Relaxed structures from a DFT study of one Pt atom on free-standing monolayer 1H-NbS2 with one S vacancy in the upper face

They can include metastable forms and reference structures, such as a clean host or a free molecule. Learned potentials proposed many of the starting structures, and made any amorphous part.

A slab (Nb16PtS31), relaxed in rev-vdW-DF2:
48
Lattice="13.3287 0 0 -6.6643 11.543 0 0 0 17" pbc="T T F"
Pt 2.171 1.258 6.247
S 1.573 3.122 7.396
S -3.177 11.351 7.396
S 4.991 2.89 7.503
S 11.545 2.891 7.542
S 8.276 8.558 7.528
S 8.263 2.882 7.563
S 6.621 5.728 7.565
S 9.93 5.735 7.632
S -0.085 5.78 7.576
S 3.306 5.793 7.588
S -1.704 8.588 7.567
S 1.635 8.649 7.585
S 4.935 8.602 7.553
S 0.002 11.519 7.584
S 3.248 11.524 7.563
S 6.587 11.51 8.281
Nb 1.937 1.119 8.864
Nb 4.962 0.989 9.074
Nb -0.083 3.831 9.094
Nb 3.328 3.804 9.077
Nb 6.598 3.822 9.145
Nb 1.609 6.71 9.14
Nb 6.644 9.317 9.138
Nb -3.386 9.555 9.093
Nb -0.059 9.583 9.139
Nb 3.31 9.602 9.143
Nb 8.292 1.007 9.155
Nb 11.377 1.094 9.159
Nb 9.883 3.784 9.177
Nb -1.724 6.712 9.172
Nb 5.01 6.692 9.155
Nb 8.225 6.677 9.172
S 1.591 2.807 10.584
S -3.434 11.522 10.578
S 4.93 2.853 10.692
S 11.628 2.882 10.742
S -0.052 5.716 10.702
S 3.274 5.725 10.667
S 9.933 5.74 10.714
S 1.62 8.643 10.698
S 4.938 8.632 10.737
S 8.301 8.64 10.738
S -1.742 8.651 10.708
S -0.077 11.526 10.667
S 3.263 11.504 10.742
S 8.241 2.872 10.753
S 6.604 5.716 10.75

A slab (Nb16PtS31), relaxed in rev-vdW-DF2:
48
Lattice="13.3287 0 0 -6.6643 11.543 0 0 0 17" pbc="T T F"
Pt -0.001 1.643 6.649
S 1.863 3.06 6.778
S 11.46 3.055 6.782
S -0.001 5.854 6.95
S -3.231 11.507 6.98
S 3.219 11.51 6.977
S 6.662 0.009 7.107
S 5.061 2.905 7.088
S 8.264 2.906 7.084
S 3.382 5.82 7.103
S 6.664 5.777 7.092
S 9.941 5.818 7.095
S 5.021 8.621 7.144
S 8.306 8.62 7.143
S -1.693 8.675 7.071
S 1.687 8.678 7.071
S 6.66 11.378 8.001
Nb -0.009 3.947 8.422
Nb 1.964 1.167 8.454
Nb 11.356 1.16 8.454
Nb 4.987 0.993 8.648
Nb 8.329 0.996 8.647
Nb 3.401 3.862 8.625
Nb 9.927 3.87 8.62
Nb -1.642 6.712 8.605
Nb 1.64 6.72 8.608
Nb -3.323 9.625 8.648
Nb -0.005 9.592 8.631
Nb 3.331 9.628 8.642
Nb 6.663 3.906 8.685
Nb 5.046 6.691 8.714
Nb 8.285 6.694 8.711
Nb 6.671 9.245 8.871
S -1.619 2.908 10.058
S 1.609 2.911 10.062
S -0.002 5.712 10.138
S 3.27 0.008 10.174
S 10.047 0.008 10.173
S 4.99 2.891 10.226
S 8.338 2.892 10.226
S -3.306 5.759 10.2
S 3.302 5.763 10.198
S -1.671 8.644 10.19
S 1.669 8.651 10.188
S -0.001 11.539 10.195
S 6.665 5.748 10.315
S 4.898 8.62 10.343
S -4.901 8.614 10.351

A slab (Nb16PtS31), relaxed in rev-vdW-DF2:
48
Lattice="13.3287 0 0 -6.6643 11.543 0 0 0 17" pbc="T T F"
S 3.325 0.005 6.913
S 9.958 0.007 6.916
S 13.307 0.028 6.935
S -1.678 2.938 6.915
S 1.639 2.938 6.917
S 4.982 2.911 6.917
S 8.304 2.916 6.922
S -0.018 5.809 6.922
S 6.648 5.795 6.917
S -4.991 8.683 6.911
S -1.676 8.678 6.925
S 1.637 8.677 6.921
S 4.951 8.677 6.915
S 6.642 0.014 6.959
S -3.341 5.806 6.959
S 3.303 5.803 6.959
Nb 1.722 1.03 8.45
Nb 6.647 9.558 8.445
Nb 4.976 1.016 8.496
Nb 8.317 1.019 8.497
Nb 11.569 1.031 8.451
Nb -0.018 3.904 8.492
Nb 3.351 3.855 8.498
Nb 6.635 3.879 8.497
Nb 9.954 3.853 8.497
Nb 5.014 6.737 8.498
Nb 8.286 6.749 8.495
Nb -1.643 6.772 8.511
Nb 1.619 6.776 8.511
Nb -3.319 9.627 8.491
Nb -0.008 9.604 8.511
Nb 3.287 9.629 8.492
S 6.643 0.023 10.046
S 1.635 2.914 10.05
S -3.35 5.801 10.045
S 3.31 5.8 10.047
S 4.972 8.693 10.048
S 3.306 0.015 10.052
S 9.979 0.014 10.051
Pt 13.311 0.022 10.063
S -1.673 2.917 10.052
S 4.985 2.911 10.08
S 8.302 2.917 10.075
S -0.018 5.791 10.089
S 6.649 5.793 10.079
S -5.012 8.695 10.051
S -1.693 8.688 10.085
S 1.653 8.686 10.089

A slab (Nb16PtS31), relaxed in rev-vdW-DF2:
48
Lattice="13.3287 0 0 -6.6643 11.543 0 0 0 17" pbc="T T F"
S 3.373 10.931 6.248
S 5.125 8.508 7.106
S -1.686 3.148 7.189
S 1.505 8.594 7.2
S 1.697 2.932 7.34
S 3.371 5.715 7.288
S 6.763 5.678 7.325
S -4.941 8.61 7.258
S 3.351 0.05 7.355
S 5.099 2.856 7.383
S 0.014 5.744 7.365
S -3.317 5.773 7.392
S -1.674 8.668 7.353
S 8.584 2.584 7.541
S 6.756 0.056 7.579
S 13.134 0.086 7.69
Nb 10.568 1.033 7.675
Nb 3.355 9.488 8.457
Nb 6.705 9.476 8.726
Nb 1.713 6.71 8.842
Nb 5.046 6.685 8.82
Nb 1.739 1.106 8.885
Nb 6.745 3.841 8.949
Nb 3.406 3.855 8.905
Nb -1.637 6.743 8.929
Nb 8.348 6.732 8.917
Nb -0.04 9.599 8.932
Nb -3.357 9.654 8.9
Nb 4.984 1.024 9.011
Nb -0.037 3.845 8.986
Nb 10.106 3.976 9.019
Nb 8.084 1.111 9.499
Pt 12.406 1.123 9.684
S 3.476 11.508 9.871
S 4.964 8.724 10.232
S 1.798 8.727 10.297
S 3.389 5.81 10.419
S 8.259 8.728 10.435
S 3.219 0.021 10.493
S 1.755 2.944 10.505
S 5.048 2.939 10.525
S 0.087 5.837 10.466
S 6.668 5.789 10.459
S -3.312 5.865 10.539
S -1.694 8.665 10.491
S 8.412 3.059 10.741
S -0.178 11.414 10.717
S -1.561 3.072 10.752

A slab (Nb16PtS31), relaxed in rev-vdW-DF2:
48
Lattice="13.3287 0 0 -6.6643 11.543 0 0 0 17" pbc="T T F"
S 3.371 10.784 6.14
S 1.475 8.578 7.244
S 5.255 8.596 7.202
S 3.372 5.729 7.34
S 11.712 2.706 7.407
S 0.007 5.703 7.424
S 6.75 5.737 7.382
S -4.928 8.704 7.443
Nb 10.006 1.004 7.523
S 1.672 2.85 7.54
S 5.044 2.869 7.484
S -3.273 5.694 7.45
S -1.694 8.664 7.462
S 3.294 0.057 7.552
S 8.385 2.784 7.624
S 6.784 0.07 7.651
Nb 3.377 9.507 8.401
Nb 1.718 6.706 8.896
Nb 5.036 6.739 8.862
Nb 6.754 9.652 8.934
Nb 3.407 3.916 8.998
Nb 6.691 3.93 9.035
Nb -1.619 6.711 9.008
Nb 8.384 6.715 8.978
Nb -0.037 9.605 9.004
Nb 4.999 1 9.104
Pt 12.243 1.101 9.147
Nb 0.04 3.871 9.08
Nb 10.089 3.931 9.123
Nb -3.302 9.654 9.076
Nb 1.731 1.028 9.207
Nb 7.996 1.224 9.632
S 10.062 0.011 9.732
S 1.846 8.747 10.309
S 4.952 8.767 10.291
S 3.397 5.865 10.494
S 6.655 5.878 10.528
S 8.291 8.657 10.549
S 5.042 2.943 10.609
S -3.289 5.843 10.61
S 0.108 5.838 10.561
S -1.629 8.617 10.596
S 3.381 0.037 10.702
S -1.582 2.976 10.693
S 1.763 2.981 10.66
S -6.502 11.428 10.659
S -0.132 11.379 10.814
S 8.379 3.166 10.86

A slab (Nb16PtS31), relaxed in rev-vdW-DF2:
48
Lattice="13.3287 0 0 -6.6643 11.543 0 0 0 17" pbc="T T F"
S 8.053 2.732 6.326
S -3.276 6.079 6.348
S -5.004 8.691 6.641
S -1.624 8.666 6.65
S -0.105 11.443 6.607
S 4.955 2.893 6.691
S 6.634 5.767 6.662
S -3.324 11.54 6.659
S 1.669 2.979 6.822
S 0.05 5.635 6.84
S 3.351 5.803 6.759
S 1.693 8.636 6.764
S 4.97 8.673 6.765
S 10.079 0.13 6.985
S -1.656 2.905 7.073
S 13.3 0.017 7.296
Nb 9.617 4.058 7.419
Nb 8.072 0.83 8.175
Nb 5.007 0.982 8.248
Nb 6.696 3.789 8.205
Nb 8.32 6.734 8.152
Nb -1.64 6.766 8.188
Nb -3.296 9.607 8.233
Nb 1.899 1.072 8.265
Nb 3.424 3.906 8.331
Nb 5.023 6.706 8.324
Nb 6.694 9.43 8.29
Nb -0.024 9.547 8.285
Nb 1.691 6.725 8.351
Nb 3.282 9.62 8.362
Nb 0.104 3.811 8.612
Nb 10.791 1.771 9.009
S 8.676 2.897 9.488
S 10.034 5.587 9.487
Pt 12.987 0.422 9.561
S 5.104 2.876 9.843
S 6.747 5.741 9.778
S -4.935 8.605 9.82
S -1.682 8.597 9.829
S -3.321 11.48 9.846
S -0.045 5.794 9.935
S 3.391 5.805 9.913
S 1.623 8.63 9.901
S 5 8.711 9.904
S -0.068 11.53 9.857
S 1.91 2.896 9.97
S 3.038 11.43 10.035
S -1.044 2.494 10.674

A slab (Nb16PtS31), relaxed in rev-vdW-DF2:
48
Lattice="13.3287 0 0 -6.6643 11.543 0 0 0 17" pbc="T T F"
S 8.081 2.696 6.248
S -3.225 6.01 6.236
S -4.899 8.666 6.431
S 6.597 5.713 6.503
S 4.874 8.583 6.531
S 4.918 2.853 6.644
S -1.62 8.691 6.586
S -0.141 11.477 6.586
S 3.269 0.046 6.698
S 3.31 5.701 6.679
S 1.668 8.624 6.665
S 9.992 0.032 6.795
S 0.057 5.622 6.783
S 1.623 2.889 6.902
S -1.62 2.848 7.217
Nb 9.634 4.025 7.362
S 13.313 0.022 7.506
Nb 6.655 9.248 7.934
Nb 8.298 6.67 7.975
Nb 8.183 0.815 8.054
Nb 6.659 3.793 8.09
Nb -1.633 6.774 8.104
Nb 5.004 6.668 8.157
Nb -3.319 9.588 8.158
Nb -0.002 9.591 8.22
Nb 4.981 0.982 8.251
Nb 3.398 3.85 8.323
Nb 1.724 6.733 8.268
Nb 3.233 9.587 8.263
Nb 1.913 1.037 8.453
Nb 0.123 3.896 8.623
Nb 10.865 2.005 9.286
Pt 5.305 11.144 9.337
S 8.611 2.906 9.42
S 10.018 5.601 9.381
S 6.749 5.744 9.63
S 8.338 8.561 9.622
S -1.692 8.607 9.738
S 6.678 0 9.774
S 5.141 2.891 9.805
S 3.422 5.809 9.823
S 1.655 8.64 9.828
S 5.099 8.695 9.796
S -0.027 5.921 9.879
S -3.253 11.415 9.898
S 1.858 2.894 10.046
S 3.112 11.49 10.141
S -1.15 3.032 10.764

A slab (Nb16PtS31), relaxed in rev-vdW-DF2:
48
Lattice="13.3287 0 0 -6.6643 11.543 0 0 0 17" pbc="T T F"
S 8.113 2.705 6.14
S -3.257 5.966 6.186
S 4.965 8.525 6.338
S 8.321 8.597 6.296
S 3.296 11.424 6.304
S -6.485 11.462 6.339
S 3.313 0.034 6.449
S 6.637 5.705 6.391
S 1.664 8.53 6.437
S -1.613 8.645 6.403
S -0.039 11.47 6.389
S 4.901 2.84 6.472
S 3.284 5.667 6.504
S 1.548 2.871 6.709
S 0.013 5.57 6.689
S 11.688 2.824 7.269
Nb 9.605 4.005 7.371
Nb 6.639 9.532 7.792
Pt 11.83 0.39 7.85
Nb 8.307 0.841 7.875
Nb 8.299 6.714 7.896
Nb -3.349 9.574 7.922
Nb 3.333 9.572 7.918
Nb 5.041 0.925 8.02
Nb 6.606 3.782 7.965
Nb 4.975 6.633 8
Nb -1.672 6.772 7.994
Nb 0.043 9.589 7.99
Nb 1.683 0.867 8.065
Nb 3.346 3.811 8.138
Nb 1.716 6.702 8.102
Nb 0.12 3.867 8.599
S 9.996 5.635 9.35
S 8.446 2.889 9.377
S 8.261 8.662 9.447
Nb 10.798 2.374 9.478
S 6.701 5.74 9.514
S -1.686 8.679 9.535
S 5.032 8.67 9.457
S 0.097 11.531 9.548
S 10.176 0.045 9.591
S 5.07 2.828 9.617
S 1.73 8.685 9.574
S -3.337 11.458 9.555
S 3.387 5.758 9.66
S 1.846 2.693 9.796
S -0.027 5.979 9.755
S -0.99 3.236 10.86

A slab (Nb16PtS31), relaxed in rev-vdW-DF2:
48
Lattice="13.3287 0 0 -6.6643 11.543 0 0 0 17" pbc="T T F"
S 3.222 11.358 6.247
S 8.222 2.729 6.26
S -3.31 5.99 6.283
S 4.985 2.874 6.541
S 6.643 5.702 6.475
S 1.652 8.548 6.534
S 4.991 8.551 6.494
S -1.687 8.678 6.51
S 8.256 8.744 6.506
S -0.071 11.479 6.462
S 3.235 0.027 6.565
S 3.327 5.702 6.582
S 0.005 5.622 6.703
S 1.59 2.882 6.769
S -1.565 2.779 7.129
Pt 11.894 0.238 7.316
Nb 9.744 3.987 7.501
Nb 8.276 0.803 7.981
Nb 8.269 6.715 7.989
Nb 3.316 9.653 8.014
Nb 5.007 0.947 8.083
Nb 6.71 3.781 8.051
Nb 5.029 6.666 8.095
Nb -1.669 6.778 8.068
Nb 6.575 9.483 8.114
Nb -3.376 9.623 8.1
Nb 0.006 9.589 8.071
Nb 3.398 3.83 8.181
Nb 1.71 6.704 8.159
Nb 1.81 0.998 8.274
Nb 0.125 3.893 8.544
S 13.156 0.124 9.309
Nb 11.054 1.876 9.325
S 9.993 5.664 9.421
S 8.718 2.817 9.46
S 6.741 5.699 9.617
S 8.296 8.616 9.645
S -1.68 8.659 9.648
S 1.697 8.659 9.636
S 0.006 11.53 9.608
S 5.129 2.847 9.676
S 3.401 5.766 9.713
S 4.973 8.607 9.66
S -3.263 11.516 9.742
S -0.026 5.943 9.801
S 3.095 11.429 9.811
S 1.858 2.85 9.895
S -1.115 3.156 10.753

A slab (Nb16PtS31), relaxed in rev-vdW-DF2:
48
Lattice="13.3287 0 0 -6.6643 11.543 0 0 0 17" pbc="T T F"
Pt 13.299 0.002 6.94
S 4.971 2.888 6.923
S 8.291 2.894 6.927
S -0.032 5.768 6.911
S 6.635 5.772 6.923
S -1.706 8.665 6.914
S 1.64 8.664 6.911
S 8.304 8.674 6.95
S -3.373 11.535 6.95
S 3.303 11.535 6.95
S 6.63 0.001 6.954
S 1.62 2.89 6.952
S 11.642 2.893 6.95
S 3.297 5.777 6.953
S 9.966 5.778 6.954
S 4.958 8.673 6.952
Nb 4.965 0.99 8.505
Nb 8.302 0.995 8.504
Nb 3.335 3.833 8.503
Nb 9.941 3.833 8.504
Nb -0.032 3.883 8.509
Nb 6.625 3.855 8.504
Nb 4.999 6.716 8.503
Nb 8.277 6.726 8.505
Nb -1.656 6.751 8.489
Nb 1.604 6.754 8.489
Nb -3.33 9.603 8.51
Nb -0.023 9.58 8.489
Nb 3.273 9.607 8.509
Nb 1.709 1.008 8.555
Nb 11.556 1.009 8.553
Nb 6.634 9.536 8.555
S 3.289 5.781 10.042
S 9.975 5.784 10.043
S -0.034 11.534 10.043
S 13.294 0.005 10.069
S 1.624 2.916 10.085
S 4.968 2.888 10.082
S 8.292 2.893 10.079
S 11.638 2.916 10.086
S -0.031 5.787 10.079
S 6.634 5.774 10.082
S -1.688 8.655 10.077
S 1.624 8.654 10.079
S 4.938 8.656 10.085
S 8.325 8.661 10.089
S -3.352 11.524 10.089
S 3.281 11.527 10.086

A slab (Nb16PtS31), relaxed in rev-vdW-DF2:
48
Lattice="13.3287 0 0 -6.6643 11.543 0 0 0 17" pbc="T T F"
S -6.065 11.197 6.331
S 1.649 2.984 6.932
S -4.86 8.449 6.855
S 4.904 8.623 6.932
S -3.083 11.528 6.855
S 3.353 5.76 7.012
S -1.519 8.572 6.98
S 6.8 0.04 7.09
S 5.007 2.918 7.108
S 10.03 5.634 7.091
S 0.001 5.72 7.073
S 6.641 5.747 7.108
S 1.711 8.682 7.073
S 8.325 2.888 7.218
S 10.034 0.1 7.407
S 11.595 2.802 7.407
Pt 12.438 0.514 7.98
Nb 1.731 0.922 8.155
Nb 6.73 9.582 8.155
Nb -3.253 9.574 8.397
Nb 5.083 0.945 8.601
Nb 3.31 3.881 8.609
Nb -1.691 6.703 8.607
Nb 1.697 6.715 8.579
Nb 4.958 6.736 8.609
Nb 8.387 6.668 8.601
Nb 0.013 9.656 8.608
Nb 6.694 3.83 8.731
Nb 0.007 3.85 8.703
Nb 3.334 9.612 8.703
Nb 8.239 1.041 8.865
Nb 9.882 3.887 8.865
Nb 10.992 1.349 9.735
S -5.074 8.804 9.918
S -3.498 11.535 9.918
S 1.654 2.67 10.036
S 5.179 8.775 10.037
S -1.709 8.682 10.101
S 4.91 2.868 10.184
S 0.035 5.827 10.177
S 3.333 5.771 10.185
S 6.635 5.857 10.184
S 1.635 8.599 10.177
S -3.36 5.908 10.286
S -0.133 11.498 10.287
S 8.213 2.953 10.446
S -1.588 3.316 10.668
S 2.998 11.259 10.669

A slab (Nb16PtS31), relaxed in rev-vdW-DF2:
48
Lattice="13.3287 0 0 -6.6643 11.543 0 0 0 17" pbc="T T F"
S 3.455 11.011 6.234
S -1.737 3.091 6.859
S 5.08 8.475 6.954
S -4.855 8.641 7.103
S 1.514 8.596 7.122
S 1.675 2.768 7.206
S 6.724 5.633 7.196
S 3.337 5.665 7.178
S 9.996 5.748 7.228
S 0.001 5.78 7.173
S -1.644 8.694 7.264
S 3.411 0.03 7.38
S 5.055 2.815 7.37
S 6.813 0.055 7.619
S 8.446 2.622 7.58
Nb 10.352 1.119 7.711
Pt -0.342 1.366 7.665
Nb 3.344 9.477 8.376
Nb 6.716 9.355 8.548
Nb -0.029 3.94 8.739
Nb 1.688 6.674 8.733
Nb 5.022 6.664 8.677
Nb 3.383 3.865 8.844
Nb -1.651 6.738 8.782
Nb 8.295 6.726 8.751
Nb -3.307 9.612 8.844
Nb 6.701 3.866 8.911
Nb 10.042 4.037 8.948
Nb -0.027 9.56 8.897
Nb 5.029 1.01 9.026
Nb 1.974 1.144 9.067
S 6.63 11.534 9.496
Nb 7.988 1.173 9.637
S 3.382 11.512 9.781
S 4.966 8.682 10.099
S 11.626 2.865 10.208
S 1.817 8.673 10.217
S 0.023 5.777 10.337
S 3.374 5.816 10.321
S 8.251 8.677 10.303
S 6.644 5.844 10.357
S -3.354 5.914 10.416
S -1.681 8.589 10.416
S 1.66 3.02 10.471
S 5.006 2.962 10.497
S -3.299 11.441 10.57
S 8.362 3.182 10.752
S -0.161 11.32 10.766

A slab (Nb16PtS31), relaxed in rev-vdW-DF2:
48
Lattice="13.3287 0 0 -6.6643 11.543 0 0 0 17" pbc="T T F"
S 3.594 0.001 6.632
S 1.82 3.108 6.552
S -1.82 3.229 6.728
S -6.156 11.005 6.671
S 0.025 5.83 6.814
S 8.384 8.427 6.8
S -1.614 8.626 6.839
S 5.094 2.933 6.874
S 3.394 5.822 6.896
S 4.92 8.605 6.883
S 1.712 8.683 6.907
S 6.78 0.005 6.95
S 8.312 2.852 7.036
S 6.658 5.724 6.967
S 9.944 5.719 6.985
Pt 12.5 1.208 7.121
S 10.086 0.017 7.192
Nb 1.818 1.117 7.848
Nb -0.002 3.856 8.246
Nb 6.676 9.335 8.335
Nb -3.321 9.612 8.289
Nb 5.039 1.007 8.39
Nb 3.361 3.849 8.376
Nb -1.643 6.713 8.443
Nb 1.673 6.723 8.425
Nb 5.026 6.726 8.518
Nb 8.289 6.696 8.544
Nb 0.018 9.591 8.461
Nb 6.652 3.841 8.565
Nb 9.946 3.804 8.607
Nb 3.275 9.524 8.587
Nb 8.315 0.997 8.656
Nb 11.161 1.053 9.206
S 3.142 0.042 9.711
S 1.611 2.706 9.734
S 0.031 5.676 9.93
S -1.746 8.685 9.946
S 4.912 2.852 10.018
S 3.313 5.719 10.001
S -4.974 8.738 9.971
S -3.312 5.802 10.07
S 6.636 5.763 10.119
S 1.591 8.559 10.076
S 5.061 8.703 10.077
S -0.133 11.505 10.056
S 8.272 2.899 10.197
S -1.559 3.072 10.183
S 3.077 11.277 10.448

A slab (Nb16S31), relaxed in rev-vdW-DF2:
47
Lattice="13.3287 0 0 -6.6643 11.543 0 0 0 17" pbc="T T F"
S 3.347 0.005 6.89
S 9.908 0.008 6.902
S 1.656 2.936 6.891
S 4.979 2.906 6.929
S 8.265 2.907 6.932
S 11.596 2.933 6.901
S -0.036 5.763 6.943
S 6.623 5.752 6.93
S 4.935 8.616 6.891
S 8.319 8.617 6.89
S -1.712 8.667 6.943
S 1.641 8.667 6.943
S 6.627 0.009 6.987
S 3.298 5.774 6.987
S 9.955 5.774 6.987
S 13.287 0.007 7.521
Nb 4.947 1.023 8.517
Nb 8.312 1.026 8.521
Nb 1.859 1.094 8.453
Nb 11.398 1.098 8.474
Nb -0.034 3.832 8.493
Nb 3.332 3.81 8.521
Nb 9.917 3.807 8.521
Nb 6.62 3.856 8.52
Nb -1.675 6.746 8.517
Nb 1.611 6.749 8.519
Nb 5.016 6.727 8.521
Nb 8.237 6.723 8.517
Nb 6.632 9.361 8.453
Nb -3.377 9.628 8.491
Nb -0.03 9.596 8.517
Nb 3.315 9.631 8.493
S 6.624 0.005 10.051
S 1.612 2.881 10.083
S 4.972 2.9 10.11
S 8.271 2.903 10.108
S 11.639 2.894 10.087
S -0.037 5.75 10.079
S 3.294 5.777 10.055
S 6.625 5.762 10.11
S 9.958 5.779 10.051
S -1.724 8.674 10.075
S 1.652 8.675 10.079
S 4.961 8.681 10.083
S 8.298 8.679 10.079
S -3.382 11.535 10.079
S 3.299 11.535 10.087
